Relaxed structures from a DFT study of an adatom of I on free-standing monolayer h-BN

They can include metastable forms and reference structures, such as a clean host or a free molecule. Learned potentials proposed many of the starting structures, and made any amorphous part.

A slab (B81IN81, charge -1), relaxed in HSE06:
163
Lattice="22.4557 0 0 -11.2278 19.4472 0 0 0 16" pbc="T T F"
N -8.73 16.574 6.226
N 11.226 16.574 6.216
N -9.98 18.738 6.231
B 0.006 0.003 6.28
B 2.49 0.003 6.296
B 19.968 0.004 6.313
N 0.001 1.45 6.299
N 2.495 1.45 6.318
N 19.962 1.449 6.32
B -1.243 2.165 6.321
B 1.248 2.164 6.324
B 18.718 2.166 6.342
N -1.247 3.61 6.333
N 1.248 3.611 6.341
N 18.714 3.61 6.343
B -2.492 4.328 6.342
B 0.001 4.328 6.344
N -2.494 5.771 6.345
N 17.466 5.771 6.348
B -3.741 6.491 6.347
N -3.742 7.932 6.347
N 13.723 7.932 6.343
N 16.219 7.932 6.341
B -4.99 8.653 6.343
B 12.475 8.656 6.34
B 14.971 8.655 6.337
N -4.989 10.093 6.34
N 9.98 10.093 6.334
N 12.476 10.093 6.32
N 14.971 10.093 6.323
B -6.238 10.816 6.33
B 8.734 10.816 6.34
B 11.228 10.818 6.318
B 13.723 10.818 6.314
N -6.237 12.254 6.323
N 8.732 12.254 6.325
N 11.228 12.254 6.295
N 13.723 12.254 6.295
B -7.487 12.98 6.305
B -4.992 12.976 6.344
B 7.487 12.976 6.342
B 9.982 12.98 6.304
B 12.476 12.982 6.286
N -7.484 14.414 6.288
N -4.99 14.414 6.345
N 7.485 14.414 6.333
N 9.98 14.414 6.279
N 12.476 14.415 6.254
B -8.735 15.142 6.268
B -6.242 15.137 6.322
B 8.738 15.137 6.307
B 11.231 15.142 6.262
N -6.237 16.575 6.319
N 8.733 16.575 6.294
B -9.98 17.295 6.276
B -7.493 17.294 6.295
B 7.492 17.294 6.331
B 9.988 17.294 6.273
N -7.485 18.736 6.3
N 7.486 18.735 6.33
N 9.981 18.736 6.272
B 4.982 0.004 6.353
B 7.48 0.006 6.4
B 9.978 0.007 6.423
B 12.476 0.008 6.42
B 14.973 0.007 6.396
B 17.471 0.006 6.357
N 4.989 1.449 6.366
N 7.484 1.449 6.404
N 9.98 1.449 6.42
N 12.476 1.449 6.414
N 14.971 1.449 6.39
N 17.467 1.449 6.355
B 3.738 2.165 6.355
B 6.233 2.166 6.392
B 8.73 2.168 6.414
B 11.227 2.169 6.416
B 13.724 2.169 6.4
B 16.221 2.168 6.372
N 3.742 3.61 6.368
N 6.237 3.61 6.394
N 8.732 3.61 6.407
N 11.228 3.61 6.404
N 13.723 3.61 6.388
N 16.219 3.61 6.365
B 2.494 4.327 6.361
B 4.987 4.328 6.384
B 7.483 4.329 6.4
B 9.979 4.33 6.401
B 12.476 4.33 6.391
B 14.972 4.33 6.373
B 17.468 4.329 6.353
N 0 5.772 6.352
N 2.495 5.772 6.368
N 4.99 5.771 6.384
N 7.485 5.771 6.39
N 9.98 5.771 6.386
N 12.476 5.771 6.374
N 14.971 5.771 6.36
B -1.246 6.49 6.352
B 1.248 6.49 6.365
B 3.742 6.49 6.379
B 6.236 6.491 6.386
B 8.732 6.492 6.383
B 11.228 6.493 6.373
B 13.723 6.493 6.36
B 16.219 6.492 6.351
N -1.247 7.932 6.358
N 1.248 7.932 6.37
N 3.742 7.932 6.379
N 6.237 7.932 6.378
N 8.733 7.932 6.367
N 11.228 7.932 6.353
B -2.495 8.652 6.356
B 0 8.652 6.369
B 2.495 8.652 6.379
B 4.99 8.652 6.379
B 7.485 8.654 6.369
B 9.98 8.655 6.353
N -2.494 10.093 6.36
N 0 10.093 6.377
N 2.495 10.093 6.384
N 4.99 10.093 6.377
N 7.485 10.093 6.357
B -3.743 10.814 6.354
B -1.248 10.813 6.376
B 1.248 10.813 6.388
B 3.743 10.813 6.385
B 6.238 10.814 6.367
N -3.742 12.253 6.358
N -1.247 12.253 6.385
N 1.248 12.253 6.397
N 3.743 12.253 6.388
N 6.237 12.253 6.362
B -2.496 12.974 6.379
B 0 12.974 6.399
B 2.496 12.974 6.399
B 4.992 12.974 6.378
N -2.495 14.414 6.388
N 0 14.414 6.41
N 2.495 14.414 6.406
N 4.99 14.414 6.379
B -3.746 15.135 6.375
B -1.249 15.134 6.407
B 1.248 15.134 6.415
B 3.745 15.134 6.397
B 6.241 15.135 6.359
N -3.743 16.574 6.383
N -1.248 16.574 6.416
N 1.248 16.574 6.42
N 3.743 16.574 6.399
N 6.238 16.574 6.356
B -4.996 17.294 6.363
B -2.499 17.294 6.407
B -0.001 17.294 6.424
B 2.497 17.294 6.413
B 4.994 17.294 6.38
N -4.991 18.735 6.371
N -2.496 18.735 6.413
N 0 18.735 6.426
N 2.496 18.735 6.412
N 4.991 18.735 6.378
I 12.462 17.287 9.784

A slab (B81IN81, charge +1), relaxed in rev-vdW-DF2:
163
Lattice="22.5838 0 0 -11.2919 19.5581 0 0 0 16" pbc="T T F"
B 7.535 0.003 6.64
B 10.04 0.002 6.638
B 12.547 0.001 6.641
B 15.053 0.002 6.638
B 17.558 0.003 6.64
N 10.038 1.45 6.647
N 15.055 1.45 6.646
N 7.53 1.45 6.643
N 17.563 1.45 6.643
B 6.283 2.179 6.649
B 8.788 2.176 6.646
B 16.305 2.176 6.646
B 18.81 2.179 6.649
N 6.275 3.623 6.643
N 18.818 3.623 6.643
B 7.533 4.349 6.646
B 17.56 4.349 6.646
B 5.025 4.351 6.64
B 20.068 4.351 6.639
N -2.511 5.795 6.633
N 0 5.792 6.636
N 2.51 5.792 6.636
N 5.02 5.795 6.634
N 7.529 5.795 6.647
N 17.564 5.795 6.646
B -1.257 6.521 6.63
B 1.255 6.521 6.632
B 3.766 6.521 6.63
B 6.277 6.521 6.638
B 18.816 6.521 6.638
N -3.765 7.968 6.635
N -1.255 7.967 6.625
N 1.255 7.966 6.624
N 3.764 7.967 6.626
N 6.274 7.968 6.636
B -5.02 8.692 6.641
B -2.511 8.693 6.628
B -0.001 8.693 6.623
B 2.51 8.693 6.623
B 5.02 8.693 6.628
B 7.529 8.692 6.641
N -5.019 10.141 6.636
N -2.51 10.141 6.625
N 0 10.14 6.621
N 2.51 10.14 6.621
N 5.019 10.141 6.626
N 7.529 10.141 6.636
N 10.037 10.14 6.647
N 15.056 10.14 6.647
B -6.273 10.862 6.638
B -3.765 10.865 6.628
B -1.255 10.865 6.621
B 1.255 10.865 6.619
B 3.764 10.865 6.622
B 6.274 10.865 6.629
B 8.783 10.862 6.639
B 11.292 10.86 6.647
B 13.801 10.86 6.646
N -6.274 12.313 6.634
N -3.765 12.315 6.626
N -1.256 12.315 6.62
N 1.255 12.314 6.619
N 3.765 12.315 6.621
N 6.275 12.315 6.626
N 8.783 12.313 6.634
N 11.292 12.312 6.643
N 13.801 12.312 6.643
B -5.018 13.036 6.63
B -2.509 13.038 6.623
B 0 13.039 6.619
B 2.51 13.039 6.62
B 5.019 13.038 6.623
B 7.528 13.036 6.631
B 10.036 13.031 6.64
B 12.547 13.028 6.65
B 15.057 13.031 6.64
N -5.021 14.489 6.636
N -2.511 14.489 6.624
N -0.001 14.488 6.621
N 2.51 14.488 6.621
N 5.021 14.489 6.624
N 7.531 14.489 6.636
B -3.763 15.211 6.632
B -1.254 15.212 6.623
B 1.255 15.212 6.621
B 3.763 15.212 6.623
B 6.272 15.211 6.632
N -3.766 16.662 6.636
N -1.256 16.662 6.626
N 1.255 16.661 6.625
N 3.765 16.662 6.626
N 6.276 16.662 6.636
B -2.507 17.386 6.63
B 0.001 17.386 6.628
B 2.509 17.386 6.628
B 5.016 17.386 6.63
N -2.509 18.835 6.634
N 0 18.835 6.636
N 2.509 18.835 6.636
N 5.018 18.835 6.634
B 5.034 0.006 6.68
B 20.059 0.006 6.68
N -0.002 1.449 6.744
N 2.512 1.449 6.744
N 12.547 1.449 6.652
N 5.021 1.45 6.67
N 20.072 1.45 6.67
B 1.255 2.184 6.729
B 3.777 2.184 6.68
B 11.293 2.175 6.655
B 13.8 2.175 6.655
B 21.316 2.184 6.68
N -1.257 3.622 6.651
N 1.255 3.617 6.677
N 3.766 3.622 6.651
N 8.784 3.623 6.652
N 11.292 3.622 6.665
N 13.801 3.622 6.664
N 16.309 3.623 6.652
B 10.04 4.348 6.661
B 12.547 4.347 6.668
B 15.053 4.348 6.661
B -0.004 4.35 6.654
B 2.513 4.35 6.654
N 10.038 5.795 6.665
N 12.547 5.795 6.673
N 15.055 5.795 6.664
B 8.785 6.52 6.655
B 11.292 6.519 6.669
B 13.801 6.519 6.669
B 16.308 6.52 6.655
N 8.783 7.968 6.652
N 11.292 7.967 6.665
N 13.801 7.968 6.665
N 16.31 7.968 6.652
B 10.038 8.69 6.655
B 12.547 8.689 6.661
B 15.055 8.69 6.655
N 12.547 10.14 6.653
N -7.529 14.486 6.651
N 10.038 14.486 6.651
N 12.547 14.485 6.67
B -6.272 15.206 6.654
B 8.781 15.206 6.654
B 11.29 15.195 6.68
B 13.803 15.195 6.68
N -8.784 16.658 6.744
N -6.277 16.663 6.677
N 8.787 16.663 6.677
N 11.293 16.658 6.744
B -7.519 17.38 6.729
B -5.013 17.386 6.654
B 7.522 17.386 6.654
B 10.028 17.38 6.729
N -7.526 18.836 6.744
N -5.018 18.835 6.651
N 7.527 18.835 6.651
N 10.036 18.836 6.744
B 2.561 0.03 6.846
B 22.532 0.03 6.846
B 12.547 17.325 6.845
N -10.037 18.834 7.112
I -10.037 18.832 9.381

A slab (B144IN144, charge +1), relaxed in r2SCAN+rVV10:
289
Lattice="29.9931 0 0 -14.9966 25.9748 0 0 0 16" pbc="T T F"
B 10.003 0.002 6.64
B 12.5 0.002 6.615
B 14.997 0.001 6.604
B 17.495 0.001 6.604
B 19.993 0.002 6.616
B 22.49 0.002 6.64
N 9.999 1.444 6.633
N 12.498 1.444 6.609
N 14.997 1.444 6.598
N 17.496 1.444 6.599
N 19.995 1.444 6.61
N 22.494 1.444 6.633
B 8.755 2.168 6.646
B 11.252 2.167 6.617
B 13.749 2.166 6.6
B 16.246 2.166 6.595
B 18.744 2.166 6.6
B 21.241 2.167 6.617
B 23.737 2.168 6.646
N 8.75 3.609 6.636
N 11.249 3.608 6.61
N 13.747 3.608 6.594
N 16.246 3.608 6.59
N 18.745 3.608 6.594
N 21.244 3.608 6.61
N 23.743 3.609 6.635
B 7.505 4.333 6.646
B 10.002 4.332 6.618
B 12.5 4.331 6.598
B 14.997 4.33 6.589
B 17.495 4.33 6.589
B 19.993 4.331 6.598
B 22.49 4.332 6.617
B 24.987 4.333 6.646
N 7.5 5.773 6.634
N 9.999 5.773 6.61
N 12.498 5.773 6.593
N 14.997 5.773 6.585
N 17.496 5.773 6.585
N 19.995 5.773 6.593
N 22.493 5.773 6.61
N 24.993 5.773 6.633
B -3.754 6.497 6.64
B 6.253 6.497 6.641
B 8.752 6.496 6.617
B 11.25 6.495 6.598
B 13.748 6.495 6.587
B 16.246 6.494 6.583
B 18.744 6.495 6.587
B 21.242 6.495 6.598
B 23.74 6.496 6.617
N -3.75 7.936 6.629
N -1.25 7.935 6.647
N 3.75 7.935 6.647
N 6.25 7.936 6.629
N 8.749 7.937 6.61
N 11.248 7.937 6.595
N 13.747 7.937 6.585
N 16.246 7.937 6.582
N 18.745 7.937 6.585
N 21.244 7.937 6.594
N 23.743 7.937 6.61
B -5.002 8.66 6.616
B -2.502 8.66 6.632
B -0.001 8.659 6.645
B 2.5 8.659 6.645
B 5.001 8.66 6.633
B 7.501 8.66 6.616
B 10 8.659 6.6
B 12.499 8.658 6.589
B 14.997 8.658 6.583
B 17.495 8.658 6.583
B 19.994 8.658 6.589
B 22.492 8.659 6.6
N -5 10.101 6.61
N -2.5 10.1 6.623
N 0 10.099 6.632
N 2.5 10.099 6.632
N 4.999 10.1 6.623
N 7.499 10.101 6.611
N 9.999 10.101 6.599
N 12.498 10.101 6.59
N 14.997 10.101 6.585
N 17.496 10.101 6.585
N 19.995 10.101 6.59
N 22.494 10.101 6.599
B -6.25 10.823 6.604
B -3.751 10.823 6.615
B -1.251 10.823 6.625
B 1.25 10.823 6.629
B 3.75 10.823 6.625
B 6.25 10.823 6.615
B 8.749 10.823 6.604
B 11.249 10.822 6.595
B 13.747 10.821 6.589
B 16.246 10.821 6.587
B 18.745 10.821 6.589
B 21.244 10.822 6.595
N -6.249 12.265 6.605
N -3.75 12.265 6.612
N -1.25 12.265 6.619
N 1.25 12.264 6.622
N 3.749 12.265 6.619
N 6.249 12.265 6.613
N 8.749 12.265 6.605
N 11.248 12.265 6.599
N 13.747 12.265 6.594
N 16.246 12.265 6.593
N 18.745 12.265 6.594
N 21.244 12.265 6.599
B -7.499 12.986 6.604
B -5 12.987 6.609
B -2.5 12.987 6.615
B 0 12.987 6.619
B 2.5 12.987 6.619
B 4.999 12.987 6.615
B 7.499 12.987 6.61
B 9.998 12.986 6.604
B 12.498 12.985 6.6
B 14.997 12.984 6.598
B 17.496 12.984 6.598
B 19.995 12.985 6.6
N -7.499 14.43 6.61
N -5 14.43 6.613
N -2.5 14.43 6.615
N 0 14.43 6.616
N 2.5 14.43 6.617
N 5 14.43 6.615
N 7.499 14.43 6.613
N 9.999 14.43 6.611
N 12.498 14.429 6.61
N 14.997 14.429 6.61
N 17.496 14.429 6.61
N 19.995 14.429 6.609
B -8.748 15.149 6.615
B 11.247 15.149 6.616
B 13.747 15.147 6.617
B 16.246 15.146 6.618
B 18.746 15.147 6.617
B -6.249 15.151 6.615
B -3.75 15.151 6.615
B -1.25 15.152 6.616
B 1.25 15.152 6.616
B 3.749 15.152 6.616
B 6.249 15.151 6.615
B 8.748 15.151 6.615
N -8.749 16.594 6.629
N -6.25 16.595 6.623
N -3.75 16.595 6.619
N -1.25 16.595 6.617
N 1.25 16.595 6.616
N 3.75 16.595 6.617
N 6.25 16.595 6.619
N 8.749 16.595 6.624
N 11.248 16.594 6.629
N 13.747 16.593 6.634
N 16.246 16.593 6.637
N 18.745 16.593 6.634
B -9.997 17.311 6.641
B -7.498 17.314 6.633
B -4.999 17.316 6.625
B -2.5 17.316 6.619
B 0 17.317 6.616
B 2.499 17.317 6.616
B 4.999 17.316 6.619
B 7.498 17.316 6.625
B 9.998 17.314 6.633
B 12.497 17.311 6.641
B 14.996 17.308 6.647
B 17.496 17.308 6.647
N -7.5 18.76 6.647
N -5.001 18.761 6.632
N -2.501 18.76 6.622
N 0 18.76 6.617
N 2.5 18.76 6.617
N 5 18.76 6.622
N 7.5 18.761 6.633
N 10 18.76 6.648
B -6.248 19.48 6.645
B -3.749 19.481 6.629
B -1.25 19.481 6.619
B 1.25 19.481 6.616
B 3.749 19.481 6.619
B 6.248 19.481 6.629
B 8.748 19.48 6.646
N -3.751 20.925 6.632
N -1.251 20.925 6.619
N 1.25 20.925 6.615
N 3.75 20.925 6.619
N 6.25 20.925 6.633
B -4.998 21.646 6.645
B -2.499 21.646 6.625
B 0 21.646 6.615
B 2.499 21.646 6.615
B 4.998 21.646 6.625
B 7.497 21.646 6.645
N -5.001 23.09 6.647
N -2.5 23.09 6.623
N 0 23.09 6.613
N 2.5 23.09 6.613
N 5 23.09 6.623
N 7.5 23.09 6.647
B -3.747 23.811 6.632
B -1.249 23.811 6.615
B 1.25 23.811 6.61
B 3.748 23.811 6.615
B 6.246 23.811 6.633
N -3.749 25.254 6.629
N -1.25 25.254 6.61
N 1.25 25.254 6.605
N 3.749 25.254 6.611
N 6.249 25.254 6.629
B 7.508 0.004 6.682
B 24.985 0.004 6.682
N 5.002 1.445 6.741
N 7.5 1.445 6.673
N 24.992 1.445 6.673
N 27.491 1.445 6.741
B 6.26 2.171 6.694
B 26.232 2.171 6.694
N -1.252 3.608 6.718
N 3.751 3.608 6.718
N 6.251 3.608 6.673
N 26.242 3.608 6.673
B -0.004 4.335 6.722
B 2.504 4.335 6.723
B 5.007 4.335 6.682
B 27.486 4.335 6.682
N -2.501 5.772 6.661
N 0 5.769 6.688
N 2.5 5.769 6.688
N 5 5.772 6.662
B -1.253 6.496 6.665
B 1.25 6.496 6.678
B 3.752 6.496 6.665
N 1.25 7.934 6.656
N -9.999 18.759 6.662
N 12.498 18.759 6.662
N 14.997 18.757 6.674
N 17.496 18.757 6.674
B -8.747 19.477 6.665
B 11.247 19.477 6.666
B 13.746 19.471 6.683
B 16.246 19.468 6.695
B 18.747 19.471 6.683
N -11.249 20.922 6.718
N -8.751 20.925 6.688
N -6.251 20.926 6.656
N 8.751 20.926 6.656
N 11.251 20.925 6.689
N 13.748 20.922 6.719
N 16.246 20.921 6.742
B -9.995 21.639 6.723
B -7.496 21.644 6.678
B 9.996 21.644 6.679
B 12.494 21.639 6.723
N -7.501 23.091 6.688
N 10 23.091 6.688
B -8.741 23.811 6.722
B -6.245 23.812 6.665
B 8.744 23.812 6.665
B 11.24 23.811 6.723
N -8.747 25.255 6.718
N -6.248 25.255 6.661
N 8.748 25.255 6.661
N 11.246 25.255 6.718
B 5.018 0.008 6.761
B 27.474 0.008 6.761
N -0.003 1.444 6.845
N 2.502 1.444 6.845
B 1.25 2.178 6.825
B 3.766 2.177 6.761
B 28.727 2.177 6.761
N 1.25 3.603 6.759
B 14.994 21.625 6.761
B 17.499 21.625 6.761
N -12.498 23.086 6.845
N -10.002 23.091 6.759
N 12.501 23.091 6.76
N 14.997 23.086 6.845
B -11.236 23.803 6.825
B 13.735 23.803 6.825
N -11.245 25.255 6.845
N 13.744 25.255 6.845
B 2.561 0.036 6.953
B 29.931 0.036 6.954
B 16.246 23.739 6.954
N -13.747 25.253 7.247
I -13.747 25.254 9.418

A slab (B81IN81, net moment 1 μB), relaxed in rev-vdW-DF2:
163
Lattice="22.5838 0 0 -11.2919 19.5581 0 0 0 16" pbc="T T F"
B 2.523 0.008 6.51
B 5.022 0.001 6.478
B 7.529 0 6.479
B 10.038 0 6.484
B 12.547 0 6.49
B 15.055 0 6.494
B 17.564 0.001 6.493
B 20.072 0.001 6.488
B 22.57 0.008 6.514
N -0.001 1.449 6.485
N 2.511 1.449 6.484
N 5.019 1.449 6.484
N 7.529 1.449 6.482
N 10.038 1.449 6.485
N 12.547 1.449 6.489
N 15.056 1.449 6.493
N 17.565 1.449 6.493
N 20.074 1.449 6.49
B -1.257 2.175 6.488
B 1.255 2.174 6.49
B 3.767 2.175 6.485
B 6.275 2.174 6.486
B 8.783 2.173 6.485
B 11.292 2.173 6.487
B 13.801 2.173 6.491
B 16.31 2.173 6.494
B 18.818 2.174 6.493
N -1.255 3.622 6.488
N 1.255 3.621 6.49
N 3.765 3.622 6.487
N 6.274 3.622 6.488
N 8.783 3.622 6.487
N 11.292 3.622 6.487
N 13.801 3.622 6.49
N 16.31 3.622 6.493
N 18.819 3.622 6.492
B -2.51 4.347 6.491
B 0 4.346 6.491
B 2.51 4.346 6.491
B 5.02 4.347 6.49
B 7.529 4.347 6.489
B 10.038 4.346 6.487
B 12.547 4.346 6.488
B 15.056 4.346 6.491
B 17.565 4.347 6.493
N -2.51 5.795 6.492
N 0 5.794 6.492
N 2.509 5.794 6.493
N 5.019 5.795 6.492
N 7.528 5.795 6.49
N 10.037 5.795 6.488
N 12.546 5.795 6.488
N 15.056 5.795 6.49
N 17.565 5.795 6.492
B -3.764 6.52 6.492
B -1.255 6.519 6.493
B 1.255 6.519 6.494
B 3.764 6.519 6.494
B 6.274 6.52 6.493
B 8.783 6.519 6.49
B 11.292 6.519 6.488
B 13.801 6.519 6.488
B 16.31 6.519 6.49
N -3.764 7.968 6.491
N -1.255 7.968 6.493
N 1.255 7.968 6.495
N 3.764 7.968 6.496
N 6.273 7.968 6.495
N 8.783 7.968 6.491
N 11.292 7.968 6.488
N 13.801 7.968 6.487
N 16.311 7.968 6.488
B -5.019 8.692 6.489
B -2.509 8.692 6.492
B 0 8.692 6.494
B 2.509 8.692 6.496
B 5.019 8.692 6.496
B 7.528 8.692 6.494
B 10.037 8.692 6.49
B 12.546 8.692 6.487
B 15.056 8.692 6.487
N -5.019 10.141 6.486
N -2.509 10.141 6.49
N 0 10.141 6.493
N 2.509 10.141 6.496
N 5.019 10.141 6.497
N 7.528 10.141 6.495
N 10.037 10.141 6.491
N 12.546 10.141 6.486
N 15.056 10.141 6.484
B -6.273 10.865 6.483
B -3.764 10.866 6.487
B -1.255 10.866 6.491
B 1.255 10.866 6.495
B 3.764 10.866 6.497
B 6.273 10.866 6.497
B 8.782 10.865 6.494
B 11.292 10.865 6.488
B 13.801 10.865 6.484
N -6.273 12.314 6.479
N -3.764 12.314 6.484
N -1.255 12.314 6.489
N 1.255 12.314 6.494
N 3.764 12.314 6.498
N 6.273 12.314 6.498
N 8.782 12.314 6.494
N 11.292 12.314 6.487
N 13.801 12.314 6.48
B -7.528 13.038 6.477
B -5.019 13.039 6.48
B -2.509 13.039 6.486
B 0 13.039 6.491
B 2.509 13.039 6.496
B 5.019 13.039 6.499
B 7.528 13.039 6.496
B 10.037 13.037 6.489
B 12.547 13.037 6.483
N -7.528 14.487 6.472
N -5.019 14.488 6.476
N -2.51 14.488 6.483
N 0 14.488 6.49
N 2.509 14.488 6.495
N 5.019 14.488 6.499
N 7.528 14.488 6.496
N 10.037 14.487 6.486
N 12.547 14.486 6.48
B -8.782 15.209 6.474
B -6.274 15.211 6.474
B -3.764 15.212 6.479
B -1.255 15.212 6.486
B 1.255 15.212 6.492
B 3.764 15.212 6.497
B 6.273 15.212 6.498
B 8.783 15.211 6.491
B 11.291 15.209 6.482
N -8.783 16.659 6.474
N -6.274 16.661 6.473
N -3.764 16.661 6.477
N -1.255 16.661 6.485
N 1.255 16.661 6.492
N 3.764 16.661 6.496
N 6.274 16.661 6.496
N 8.784 16.661 6.489
N 11.292 16.659 6.48
B -7.527 17.385 6.477
B -5.018 17.385 6.475
B -2.509 17.385 6.481
B 0 17.385 6.488
B 2.509 17.385 6.494
B 5.018 17.385 6.496
B 7.528 17.386 6.493
B 10.037 17.385 6.488
B 12.547 17.369 6.508
N -7.526 18.834 6.476
N -5.018 18.834 6.475
N -2.509 18.834 6.481
N 0 18.834 6.487
N 2.509 18.834 6.493
N 5.018 18.834 6.495
N 7.527 18.834 6.489
N 10.036 18.835 6.484
N -10.037 18.834 6.551
I -10.032 18.825 9.528
